Relaxed structures from a DFT study of interstitial H near the interface of amorphous HfO2 on amorphous In3GaZn2O8

They can include metastable forms and reference structures, such as a clean host or a free molecule. Learned potentials proposed many of the starting structures, and made any amorphous part.

A periodic cell (Ga10HHf40In30O160Zn20, net moment 1 μB), relaxed in r2SCAN:
261
Lattice="11 0 0 0 11 0 0 0 26.6804" pbc="T T T"
O 4.152 5.803 0.251
In 1.708 9.306 0.271
O 5.052 0.019 0.538
Ga 0.802 4.106 0.74
O 3.477 8.314 0.735
In 9.598 1.85 0.948
O 10.458 5.398 0.876
Zn 5.05 1.883 1.125
O 0.434 7.759 1.083
O 6.945 5.345 1.398
Zn 6.904 7.464 1.437
O 7.382 9.655 1.459
O 8.854 7.362 1.556
In 9.623 9.398 1.808
O 0.54 2.628 1.88
O 0.702 10.197 1.923
O 1.904 5.049 2.005
In 4.819 9.55 2.032
In 1.822 0.974 2.095
In 3.642 6.503 2.126
Zn 7.223 0.389 2.35
In 8.843 5.279 2.313
O 3.542 2.179 2.425
Ga 0.722 6.476 2.414
O 9.225 0.404 2.47
O 6.407 2.259 2.529
Zn 5.948 4.116 2.471
O 9.104 3.213 2.729
O 5.366 7.624 2.734
O 3.11 10.436 3.005
Zn 3.008 3.808 3.331
O 2.113 7.346 3.297
O 4.587 5.025 3.445
O 10.489 5.9 3.648
O 5.782 10.712 3.581
Zn 4.276 0.918 3.833
In 1.548 9.243 3.792
O 10.273 9.075 3.896
Zn 7.761 2.429 3.973
In 10.957 3.441 3.962
O 0.696 1.303 4.215
O 7.858 5.612 4.208
In 9.965 0.125 4.528
In 5.758 6.575 4.661
In 9.232 7.369 4.687
O 1.838 3.884 4.843
O 8.018 0.679 4.94
O 7.267 8.087 4.855
In 6.647 9.931 5.364
O 3.52 1.403 5.477
O 9.761 3.661 5.634
O 7.032 3.078 5.667
O 3.858 6.883 5.729
Ga 8.056 4.646 5.837
O 1.878 9.161 5.848
In 1.546 1.354 6.199
In 2.607 5.243 6.244
O 6.296 5.474 6.344
O 4.745 9.707 6.372
O 10.733 0.089 6.515
O 9.871 7.992 6.556
Ga 3.406 8.421 6.622
Ga 4.242 0.427 6.876
Zn 5.473 3.56 6.853
In 7.631 1.431 6.957
Zn 0.312 9.201 6.982
O 7.5 10.354 7.223
O 5.57 1.55 7.42
O 8.789 5.355 7.42
O 0.979 5.573 7.441
O 3.799 4.175 7.514
In 10.534 4.015 7.668
O 2.703 0.377 7.853
O 0.847 2.337 7.93
Ga 9.115 7.097 7.93
O 9.075 2.322 8.091
Zn 6.438 6.017 8.149
O 2.984 8.076 8.435
In 10.334 0.587 8.558
O 7.517 7.575 8.747
O 6.355 4.032 8.78
O 0.529 9.746 8.878
Zn 1.383 6.684 8.982
In 7.037 9.693 9.111
O 10.373 7.024 9.277
Zn 5.421 1.294 9.421
Zn 2.108 2.036 9.375
In 2.642 9.942 9.453
In 4.351 4.421 9.557
O 4.925 10.372 9.596
O 7.286 1.147 9.722
O 9.081 10.018 9.735
In 8.018 3.325 9.77
O 10.028 4.246 9.798
O 5.327 6.37 9.758
O 3.996 2.42 9.9
O 2.669 5.62 10.169
Ga 10.515 8.778 10.267
O 10.448 1.213 10.514
In 3.73 7.36 10.622
O 2.298 0.505 10.746
O 1.295 7.886 10.729
Ga 9.774 5.905 10.78
In 6.977 7.054 11.033
O 6.597 9.08 11.145
O 1.65 2.993 11.169
O 7.98 5.249 11.167
In 8.564 0.547 11.259
O 9.139 7.651 11.338
In 10.616 3.038 11.62
O 3.482 9.14 11.586
Ga 5.105 10.107 11.571
Zn 0.754 0.358 11.844
O 8.505 2.675 11.781
In 3.561 1.927 11.946
O 4.047 4.068 12.075
In 2.043 4.833 12.052
O 10.821 9.661 12.064
O 5.424 0.865 12.233
O 10.861 5.24 12.164
O 5.249 6.808 12.464
In 1.367 8.315 12.78
Zn 8.101 4.227 12.903
O 8.059 10.653 13.025
In 9.128 8.765 13.113
O 10.801 1.462 13.158
Ga 4.981 5.14 13.199
O 2.237 6.445 13.429
O 2.618 0.972 13.572
O 6.413 4.144 13.732
O 5.192 9.822 13.67
O 1.21 3.855 13.899
O 10.685 7.534 13.925
O 7.672 7.654 14.032
Zn 5.805 7.991 13.966
Hf 6.37 0.376 14.18
Zn 3.373 10.34 14.333
O 9.272 4.59 14.396
Hf 0.08 5.609 14.354
Zn 9.802 0.667 14.699
Hf 1.184 2.009 14.666
O 2.265 8.75 14.668
O 5.237 1.919 15.032
O 4.342 5.291 14.962
O 8.089 0.395 15.382
Hf 3.093 6.928 15.36
O 0.489 10.893 15.387
Zn 8.325 6.714 15.529
O 10.449 2.388 15.695
Hf 5.858 3.898 15.69
O 4.868 7.944 15.69
O 1.531 5.732 15.92
O 2.48 2.381 16.198
O 10.04 5.963 16.243
O 5.855 10.751 16.172
O 7.522 2.796 16.334
O 6.976 5.446 16.346
O 3.125 10.71 16.302
Hf 9.29 3.867 16.393
Hf 1.385 9.697 16.672
Hf 4.349 1.219 16.775
O 7.628 7.934 17.037
O 2.402 7.782 17.216
Hf 5.789 8.92 17.187
Hf 7.813 0.906 17.288
O 4.719 3.37 17.273
O 10.782 8.284 17.399
O 0.12 4.098 17.632
Hf 0.648 6.422 17.64
O 9.488 10.675 17.659
Hf 2.002 3.32 17.875
O 8.621 4.64 18.197
O 5.973 1.258 18.3
O 9.232 2.061 18.266
Hf 7.08 6.002 18.31
Hf 9.029 8.802 18.331
O 5.313 7.384 18.465
O 7.226 10.022 18.521
O 1.3 10.635 18.494
O 3.38 1.882 18.619
O 4.504 9.879 18.565
O 2.234 5.16 18.738
O 0.92 2.11 19.103
Hf 10.493 0.557 19.223
Hf 5.258 2.948 19.332
O 5.92 4.808 19.266
Hf 10.012 3.666 19.434
O 10.71 5.907 19.513
O 8.337 7.177 19.472
Hf 3.731 8.148 19.535
O 1.614 7.715 19.812
Hf 2.506 0.7 20.047
O 10.013 9.466 20.014
Hf 5.923 10.729 20.016
O 6.788 2.552 20.538
H 4.492 4.677 20.605
Hf 1.556 5.734 20.617
O 4.542 1.113 20.704
O 9.838 1.927 20.7
O 8.691 4.535 20.724
O 2.761 9.775 20.785
O 4.1 3.832 20.917
O 3.747 6.624 20.898
O 0.656 0.197 21
O 0.46 3.982 21.009
O 5.111 9.083 20.963
Hf 9.293 6.375 21.116
Hf 0.744 9.098 21.175
O 7.35 10.713 21.362
O 2.317 1.964 21.686
O 0.096 7.003 21.897
Hf 7.407 3.626 22.029
Hf 0.324 2.154 22.068
O 8.038 7.655 22.064
O 6.236 5.3 22.375
O 2.139 5.559 22.521
Hf 3.91 9.254 22.639
Hf 8.287 9.573 22.605
Hf 4.136 2.164 22.651
Hf 4.256 5.815 22.726
O 2.005 8.562 22.814
O 10.293 9.422 22.784
O 4.191 0.125 23.141
O 8.753 5.391 23.07
O 6.157 2.402 23.247
O 8.85 2.682 23.243
O 5.004 7.635 23.401
O 4.025 4.011 23.595
O 0.649 0.689 23.732
Hf 1.257 6.892 23.747
O 0.402 3.256 23.795
Hf 7.226 6.69 23.797
O 7.433 8.722 24.245
O 8.668 10.986 24.192
Hf 9.695 4.21 24.523
Hf 7.526 1.718 24.64
O 3.231 1.895 24.589
O 3.009 6.349 24.644
Hf 10.528 10.27 24.689
O 6.136 0.195 24.913
O 5.667 5.784 24.939
O 10.916 5.916 24.896
O 3.676 9.285 24.902
O 0.595 8.499 25.222
Hf 4.123 0.182 25.328
Hf 1.16 1.919 25.287
O 8.017 3.52 25.477
O 8.359 6.293 25.483
Hf 3.877 4.275 25.588
Hf 4.459 7.474 25.669
Hf 7.321 9.926 26.062
O 10.849 0.576 26.198
O 10.567 3.131 26.168
O 2.124 3.599 26.236
O 9.319 9.189 26.228
Zn 6.784 4.757 26.262
O 5.285 3.168 26.395
Hf 10.015 7.129 26.352
O 6.121 8.255 26.442
O 2.377 0.378 26.539
O 7.947 0.967 26.59

A periodic cell (Ga10HHf40In30O160Zn20, charge -1), relaxed in r2SCAN:
261
Lattice="11 0 0 0 11 0 0 0 26.6804" pbc="T T T"
O 4.284 5.688 0.288
In 1.711 9.242 0.302
O 5.025 10.968 0.522
Ga 0.82 4.064 0.735
O 3.478 8.23 0.71
O 10.454 5.34 0.842
In 9.601 1.813 0.968
Zn 5.023 1.857 1.084
O 0.424 7.713 1.094
O 6.955 5.279 1.414
Zn 6.894 7.389 1.426
O 8.848 7.315 1.533
O 7.394 9.619 1.453
In 9.612 9.353 1.818
O 0.525 2.597 1.873
O 0.695 10.161 1.92
O 1.912 5.009 1.998
In 4.818 9.491 2.015
In 3.661 6.442 2.107
In 1.785 0.943 2.187
Zn 7.222 0.355 2.34
In 8.854 5.246 2.31
O 3.523 2.145 2.403
Ga 0.743 6.44 2.424
O 9.225 0.365 2.478
O 6.367 2.211 2.523
Zn 5.942 4.082 2.515
O 9.087 3.177 2.734
O 5.375 7.575 2.736
O 3.114 10.388 2.998
O 2.138 7.306 3.297
Zn 3.008 3.758 3.361
O 4.574 4.987 3.482
O 10.505 5.846 3.645
O 5.791 10.656 3.567
Zn 4.31 0.889 3.797
In 1.558 9.196 3.817
O 10.278 9.033 3.897
Zn 7.737 2.395 3.965
In 10.936 3.442 3.972
O 0.693 1.296 4.206
O 7.865 5.602 4.208
In 9.972 0.09 4.54
In 5.756 6.565 4.671
In 9.237 7.344 4.709
O 8.021 0.666 4.949
O 1.833 3.825 4.887
O 7.267 8.062 4.904
O 3.539 1.403 5.433
In 6.658 9.919 5.376
O 7.028 3.076 5.658
O 9.761 3.678 5.661
Ga 8.055 4.644 5.842
O 3.871 6.881 5.761
O 1.887 9.132 5.876
In 1.562 1.444 6.183
In 2.602 5.247 6.242
O 6.294 5.463 6.358
O 4.754 9.716 6.398
O 10.76 0.126 6.525
O 9.874 8.022 6.571
Ga 3.424 8.422 6.646
Ga 4.248 0.449 6.846
Zn 5.469 3.572 6.852
In 7.638 1.443 6.953
Zn 0.318 9.234 6.992
O 7.503 10.37 7.242
O 5.571 1.567 7.427
O 8.778 5.387 7.43
O 0.98 5.601 7.448
O 3.785 4.168 7.521
In 10.528 4.049 7.68
O 2.716 0.443 7.84
Ga 9.111 7.13 7.94
O 0.845 2.376 7.951
O 9.062 2.351 8.113
Zn 6.451 6.041 8.151
O 2.995 8.111 8.473
In 10.349 0.626 8.56
O 6.35 4.061 8.796
O 7.516 7.607 8.771
O 0.542 9.779 8.898
Zn 1.371 6.702 8.992
In 7.043 9.736 9.134
O 10.367 7.056 9.29
Zn 5.406 1.322 9.415
Zn 2.12 2.092 9.382
In 2.65 10.013 9.429
In 4.348 4.462 9.55
O 4.899 10.401 9.633
O 7.268 1.157 9.743
In 8.012 3.354 9.778
O 10.028 4.286 9.817
O 5.324 6.408 9.761
O 9.094 10.049 9.76
O 4.002 2.464 9.926
O 2.671 5.651 10.182
Ga 10.529 8.809 10.283
O 10.451 1.252 10.521
In 3.716 7.421 10.58
O 2.308 0.549 10.756
Ga 9.78 5.948 10.801
O 1.28 7.889 10.755
In 6.977 7.096 11.027
O 1.654 3.038 11.2
O 7.984 5.292 11.184
O 6.593 9.126 11.172
In 8.568 0.582 11.264
O 9.145 7.693 11.359
In 10.615 3.084 11.61
O 3.466 9.158 11.647
Ga 5.087 10.143 11.593
Zn 0.76 0.406 11.847
O 8.502 2.713 11.792
In 3.561 1.972 11.964
O 4.039 4.105 12.117
In 2.048 4.888 12.073
O 10.847 9.704 12.087
O 10.869 5.283 12.191
O 5.418 0.905 12.261
O 5.278 6.84 12.479
In 1.405 8.366 12.792
Zn 8.106 4.271 12.91
In 9.149 8.815 13.125
O 8.079 10.711 13.05
O 10.809 1.523 13.161
Ga 4.995 5.181 13.21
O 2.258 6.497 13.469
O 2.608 1.014 13.59
O 5.192 9.868 13.692
O 6.419 4.175 13.753
O 10.709 7.59 13.943
O 1.225 3.925 13.952
Zn 5.823 8.038 13.952
O 7.69 7.726 14.059
Hf 6.367 0.424 14.192
Zn 3.376 10.386 14.349
O 9.265 4.671 14.408
Hf 0.092 5.674 14.382
Zn 9.777 0.731 14.674
Hf 1.177 2.067 14.675
O 2.256 8.791 14.737
O 4.35 5.335 14.98
O 5.229 1.962 15.058
O 8.082 0.441 15.4
Hf 3.126 6.969 15.387
O 0.47 10.953 15.389
Zn 8.332 6.744 15.526
O 10.425 2.434 15.688
Hf 5.856 3.934 15.706
O 4.891 7.992 15.679
O 1.54 5.84 15.969
O 2.474 2.417 16.216
O 5.849 10.798 16.183
O 7.516 2.836 16.347
O 10.043 6.011 16.269
O 3.114 10.77 16.308
Hf 9.279 3.92 16.391
O 6.985 5.48 16.353
Hf 1.369 9.759 16.645
Hf 4.351 1.26 16.805
O 7.645 7.968 17.04
Hf 5.812 8.959 17.182
Hf 7.801 0.947 17.305
O 4.708 3.424 17.295
O 2.518 7.846 17.338
O 10.81 8.331 17.386
O 0.114 4.123 17.61
Hf 0.637 6.46 17.694
O 9.492 10.709 17.655
Hf 1.989 3.351 17.887
O 8.623 4.665 18.199
O 5.958 1.315 18.308
O 9.217 2.079 18.297
Hf 7.088 6.042 18.318
Hf 9.038 8.838 18.323
O 5.309 7.417 18.426
O 4.492 9.922 18.539
O 7.23 10.058 18.518
O 1.304 10.685 18.48
O 3.37 1.94 18.667
O 2.19 5.186 18.757
O 0.894 2.145 19.106
Hf 10.484 0.578 19.235
O 5.951 4.85 19.304
Hf 3.589 8.164 19.328
Hf 5.25 3.026 19.353
Hf 10.039 3.682 19.429
O 10.667 5.879 19.513
O 8.353 7.208 19.478
O 1.458 7.731 19.739
Hf 2.511 0.668 20.043
O 10.006 9.522 19.999
Hf 5.913 10.717 20.037
O 6.747 2.53 20.552
Hf 1.509 5.805 20.644
O 4.52 1.062 20.73
O 9.835 1.948 20.728
O 8.696 4.503 20.709
O 3.623 6.658 20.704
O 2.733 9.71 20.719
O 5.124 9.079 20.936
O 0.676 0.205 21.008
H 3.13 3.395 21.035
O 4.034 3.782 20.966
O 0.496 3.997 21.027
Hf 9.279 6.346 21.133
Hf 0.701 9.092 21.187
O 7.357 10.703 21.376
O 2.338 1.997 21.67
O 0.078 6.982 21.888
Hf 7.512 3.518 22.035
Hf 0.328 2.147 22.094
O 8.022 7.604 22.082
O 6.339 5.179 22.329
Hf 4.359 5.622 22.31
O 2.229 5.624 22.524
Hf 3.904 9.131 22.571
Hf 8.218 9.531 22.64
Hf 4.204 2.049 22.714
O 1.963 8.555 22.797
O 10.232 9.401 22.774
O 4.18 0.017 23.123
O 8.789 5.314 23.063
O 6.19 2.345 23.25
O 8.911 2.59 23.291
O 4.837 7.388 23.262
O 4.028 4.006 23.535
O 0.624 0.663 23.72
O 0.448 3.242 23.806
Hf 7.238 6.59 23.806
Hf 1.318 6.874 23.825
O 7.286 8.649 24.229
O 8.623 10.906 24.229
O 3.259 1.828 24.57
Hf 9.726 4.172 24.553
Hf 7.529 1.673 24.695
Hf 10.511 10.226 24.694
O 3.753 9.162 24.833
O 6.125 0.166 24.919
O 10.905 5.893 24.867
O 5.715 5.742 24.952
O 2.822 6.272 24.957
O 0.589 8.478 25.225
Hf 4.109 0.069 25.309
Hf 1.168 1.849 25.301
O 8.018 3.503 25.475
Hf 3.854 4.254 25.537
O 8.38 6.268 25.459
Hf 4.464 7.356 25.631
Hf 7.288 9.863 26.069
O 10.82 0.53 26.191
O 10.58 3.069 26.159
O 2.143 3.514 26.242
O 9.288 9.127 26.191
O 5.277 3.096 26.31
Zn 6.719 4.651 26.305
Hf 10.017 7.09 26.348
O 2.351 0.272 26.446
O 6.078 8.221 26.484
O 7.93 0.935 26.615

A periodic cell (Ga10HHf40In30O160Zn20, charge +1), relaxed in HSE06:
261
Lattice="11 0 0 0 11 0 0 0 26.6804" pbc="T T T"
O 4.341 5.766 0.31
In 1.723 9.236 0.293
O 5.066 0.005 0.516
O 3.484 8.275 0.705
Ga 0.831 4.071 0.765
O 10.5 5.376 0.909
In 9.632 1.811 0.97
Zn 5.082 1.867 1.111
O 0.405 7.773 1.131
O 7.039 5.279 1.411
Zn 6.901 7.364 1.416
O 7.426 9.675 1.474
O 8.852 7.342 1.565
In 9.606 9.379 1.808
O 0.598 2.582 1.91
O 0.699 10.204 1.907
In 1.891 0.937 1.983
O 1.94 5.061 1.968
In 4.858 9.508 1.963
In 3.666 6.512 2.096
Zn 7.222 0.392 2.363
O 3.567 2.141 2.435
In 8.898 5.263 2.358
Ga 0.743 6.457 2.42
O 9.238 0.396 2.486
O 6.454 2.27 2.515
Zn 5.949 4.119 2.453
O 5.383 7.612 2.746
O 9.176 3.2 2.769
O 3.115 10.395 2.921
Zn 3.035 3.807 3.28
O 2.133 7.359 3.262
O 4.61 5.03 3.435
O 5.76 10.686 3.563
O 10.492 5.97 3.658
In 1.528 9.243 3.707
Zn 4.21 0.833 3.855
O 10.249 9.089 3.889
Zn 7.775 2.447 3.981
In 0.004 3.345 4.009
O 7.891 5.623 4.236
O 0.665 1.267 4.294
In 9.934 0.111 4.53
In 5.752 6.58 4.663
In 9.22 7.383 4.678
O 1.85 3.986 4.756
O 7.997 0.674 4.937
O 7.263 8.095 4.864
In 6.618 9.928 5.342
O 3.457 1.306 5.507
O 9.793 3.667 5.635
O 7.059 3.097 5.683
O 3.816 6.904 5.673
O 1.831 9.29 5.75
Ga 8.082 4.656 5.856
In 2.591 5.257 6.221
In 1.518 1.107 6.255
O 6.312 5.517 6.349
O 4.725 9.703 6.334
O 10.639 0.019 6.526
Ga 3.337 8.462 6.523
O 9.884 7.915 6.553
Ga 4.244 0.4 6.921
Zn 5.5 3.595 6.879
In 7.611 1.427 6.952
Zn 0.301 9.156 6.981
O 7.432 10.364 7.209
O 5.554 1.571 7.397
O 8.813 5.302 7.447
O 3.826 4.26 7.494
O 1.008 5.502 7.478
In 10.566 3.96 7.662
O 2.72 0.277 7.915
O 0.839 2.238 7.914
Ga 9.142 7.032 7.944
O 9.069 2.305 8.066
Zn 6.356 6.056 8.168
O 2.807 8.102 8.253
In 10.291 0.572 8.564
O 7.531 7.549 8.739
O 6.326 4.087 8.806
O 0.463 9.759 8.863
Zn 1.464 6.711 8.973
In 7.025 9.656 9.091
O 10.405 7.014 9.289
Zn 5.416 1.327 9.412
Zn 2.127 1.925 9.352
In 4.297 4.468 9.539
In 2.598 9.779 9.529
O 5.014 10.392 9.573
O 7.283 1.26 9.724
In 8.012 3.358 9.743
O 9.026 10.04 9.736
O 10.023 4.232 9.786
O 5.258 6.422 9.826
O 3.978 2.459 9.886
O 2.652 5.654 10.246
Ga 10.491 8.796 10.256
O 10.416 1.196 10.514
O 2.311 0.444 10.739
O 1.324 8.038 10.709
Ga 9.788 5.899 10.774
In 6.992 7.05 10.979
In 3.764 7.186 11.122
In 8.514 0.583 11.244
O 1.641 2.962 11.182
O 7.996 5.265 11.161
O 6.637 9.069 11.165
O 9.152 7.657 11.321
O 3.569 9.149 11.549
Ga 5.156 10.133 11.528
In 10.602 3.027 11.566
Zn 0.747 0.38 11.834
O 8.509 2.705 11.766
In 3.551 1.922 11.917
O 4.035 4.066 12.115
In 2.026 4.783 12.1
O 10.789 9.686 12.08
O 5.416 0.885 12.223
O 10.867 5.232 12.162
O 5.394 6.752 12.543
In 1.311 8.325 12.78
Zn 8.028 4.209 12.894
O 8.054 10.711 13.025
In 9.107 8.801 13.069
O 10.827 1.515 13.15
O 2.586 6.599 13.172
Ga 4.964 5.102 13.271
O 2.617 1.021 13.565
O 5.203 9.873 13.69
O 6.382 4.102 13.81
O 1.229 3.94 13.948
O 10.687 7.495 13.855
Zn 5.86 8.059 13.967
O 7.72 7.77 14.107
Hf 6.358 0.433 14.196
Hf 10.964 5.585 14.35
Zn 3.368 10.382 14.32
O 9.178 4.62 14.406
O 2.223 8.788 14.649
Zn 9.787 0.742 14.682
Hf 1.185 2.042 14.67
O 4.318 5.318 15.013
O 5.206 1.942 15.113
Hf 3.129 7.018 15.335
O 8.075 0.48 15.381
O 0.491 10.973 15.404
O 10.428 2.466 15.645
Zn 8.287 6.734 15.558
O 4.893 7.993 15.676
Hf 5.804 3.912 15.773
O 1.482 5.923 15.802
O 2.467 2.375 16.22
O 10 5.966 16.245
O 5.887 10.8 16.204
O 3.129 10.722 16.291
O 7.472 2.828 16.402
Hf 9.241 3.882 16.41
O 6.967 5.454 16.388
Hf 1.379 9.754 16.671
Hf 4.339 1.218 16.854
O 7.643 7.955 17.07
O 2.47 7.849 17.244
Hf 5.823 8.96 17.187
Hf 7.773 0.932 17.302
O 4.629 3.43 17.354
O 10.792 8.303 17.39
O 0.16 4.142 17.567
Hf 0.635 6.421 17.601
O 9.468 10.706 17.661
Hf 2.053 3.35 17.877
O 9.259 2.099 18.229
O 8.652 4.663 18.23
O 5.942 1.308 18.34
Hf 7.089 6.047 18.338
Hf 9.043 8.832 18.345
O 5.325 7.436 18.443
O 4.509 9.948 18.519
O 7.224 10.053 18.537
O 1.294 10.706 18.488
O 3.356 1.912 18.687
O 2.198 5.225 18.699
O 0.898 2.181 19.099
Hf 10.495 0.583 19.201
O 5.993 4.845 19.336
Hf 5.233 3.038 19.445
Hf 10.076 3.673 19.376
Hf 3.664 8.23 19.398
O 10.739 5.868 19.527
O 8.379 7.189 19.491
O 1.537 7.814 19.76
O 10.02 9.515 20
Hf 5.905 10.754 20.034
Hf 2.478 0.731 20.11
O 6.824 2.488 20.514
Hf 1.609 5.94 20.592
O 4.491 1.083 20.744
O 9.849 1.961 20.686
O 3.659 6.627 20.651
O 8.848 4.468 20.776
O 2.715 9.783 20.774
O 5.067 9.081 20.902
O 0.611 0.202 21.025
O 0.677 3.976 21.023
H 1.512 3.463 21.081
O 4.247 3.719 21.131
Hf 9.324 6.354 21.128
Hf 0.703 9.114 21.217
O 7.315 10.66 21.404
O 2.208 1.996 21.739
O 0.12 7.003 21.869
Hf 7.523 3.495 22.002
O 8.061 7.602 22.102
Hf 0.156 1.955 22.228
Hf 4.414 5.519 22.229
O 6.432 5.205 22.368
O 2.279 5.67 22.502
Hf 3.902 9.168 22.606
Hf 4.142 2.178 22.657
Hf 8.205 9.516 22.667
O 1.968 8.573 22.829
O 10.226 9.41 22.814
O 4.181 0.071 23.123
O 8.875 5.339 23.079
O 6.21 2.366 23.237
O 8.983 2.551 23.239
O 4.798 7.386 23.258
O 4.052 4.069 23.626
O 0.59 0.626 23.757
O 0.452 3.212 23.825
Hf 7.292 6.575 23.808
Hf 1.365 6.868 23.826
O 8.62 10.896 24.249
O 7.288 8.636 24.267
O 3.21 1.851 24.569
Hf 9.752 4.205 24.551
Hf 7.547 1.678 24.657
Hf 10.487 10.2 24.748
O 3.774 9.215 24.839
O 6.139 0.194 24.925
O 10.956 5.895 24.904
O 5.773 5.807 24.989
O 2.825 6.304 25.028
Hf 4.131 0.132 25.27
Hf 1.186 1.888 25.305
O 0.595 8.485 25.259
O 8.028 3.515 25.395
O 8.438 6.242 25.479
Hf 3.851 4.327 25.603
Hf 4.505 7.394 25.582
Hf 7.283 9.898 26.092
O 10.849 0.549 26.21
O 10.59 3.104 26.21
O 9.29 9.137 26.227
O 2.156 3.514 26.284
Zn 6.763 4.662 26.292
O 5.267 3.175 26.396
Hf 10.039 7.09 26.377
O 2.383 0.301 26.508
O 7.961 0.977 26.604
O 6.055 8.293 26.558
